Relaxed point defects in Gd2Ru2O7 (Fd-3m)

Each is one defect in a periodic cell, named by the atoms that it adds and removes. Nearby atoms may have rearranged, and its site needn't be the most stable one. Unless it was free, the lattice is the bulk crystal's, which may come from another functional.

One interstitial Br atom (BrGd16O56Ru16, net moment 1 μB), relaxed in r2SCAN with the lattice free:
89
Lattice="-10.2863 0.0455 0.008 5.1284 5.0491 -10.3051 0.0751 -20.4356 20.5279" pbc="T T T"
O 1.197 4.247 -9.021
O 3.791 3.742 -8.614
O 3.799 1.594 -6.496
O 1.219 1.282 -6.026
Ru -0.076 0.021 -5.196
Ru 2.534 2.513 -5.204
Gd -2.551 2.495 -5.143
O 1.232 -0.839 -3.899
O -6.864 1.327 -3.876
O -3.918 1.25 -3.894
O -0.903 1.258 -3.871
O 3.921 -1.183 -3.283
Ru -7.714 0.027 -2.56
Gd -2.587 -0.024 -2.614
Gd 0.027 -2.629 -2.549
Ru -5.029 -2.601 -2.426
O -1.259 -1.287 -1.331
O 1.708 -1.287 -1.279
O -4.22 -1.206 -1.271
O 1.426 -3.912 -0.892
O -6.245 -2.881 -0.947
Ru -7.731 -2.46 0.045
Gd -2.57 -2.487 0.019
O -6.541 -1.155 0.935
O -0.894 -3.864 1.193
O -3.923 -3.805 1.218
O -9.112 -1.7 1.234
O 1.259 -6.045 1.258
O -6.943 -3.803 1.315
O 3.811 -6.438 1.642
Gd -2.542 -5.083 2.395
Ru 2.514 -5.188 2.536
Gd -5.211 -2.565 2.539
Ru -0.021 -2.622 2.516
O -9.081 -3.917 3.361
O -4.422 -6.211 3.663
O 3.926 -8.546 3.809
O 1.682 -6.487 3.842
O -1.41 -6.389 3.776
O -6.503 -4.203 3.85
O 1.453 -9.137 4.172
Gd -3.052 -7.408 4.917
Ru 2.607 -7.705 5.107
Gd -0.084 -5.146 5.163
Br -0.689 -8.477 5.811
O -6.403 -6.381 5.943
O 1.438 -11.173 6.285
O -6.744 -8.954 6.367
O -3.819 -8.917 6.378
O -8.878 -6.787 6.496
O 3.927 -11.568 6.793
Gd 0.055 -12.735 7.609
Gd -2.613 -10.338 7.666
Ru -7.626 -10.197 7.662
O -0.468 -9.682 7.975
O -8.633 -8.734 8.589
O 3.874 -13.68 8.915
O 1.773 -11.484 8.914
O -6.264 -9.386 8.914
O -1.318 -11.666 8.985
O -4.253 -11.524 8.966
O 1.304 -14.064 9.34
Gd -0.008 -10.163 10.105
Gd 5.143 -15.352 10.217
Ru 0.038 -15.336 10.212
Ru 2.578 -12.797 10.202
Ru -5.092 -10.236 10.245
Gd -2.561 -12.826 10.274
O -6.409 -11.477 11.079
O -6.841 -14.045 11.455
O -0.848 -14.047 11.513
O -8.987 -11.879 11.478
O -3.876 -14.079 11.57
Ru -0.014 -12.734 12.744
Ru 2.604 -15.392 12.769
Gd -2.481 -15.304 12.814
Gd -5.173 -12.786 12.848
O -8.96 -13.972 13.636
O -6.222 -14.674 13.837
O -4.126 -16.811 14.029
O -1.208 -16.623 14.097
O 1.761 -16.627 14.073
Ru -4.956 -15.524 15.21
Gd 0.057 -15.344 15.386
O -6.325 -16.59 16.119
O -8.916 -17.003 16.665
Ru 0.058 -17.884 17.958
O -8.965 -19.132 18.804
O -6.392 -19.55 19.279
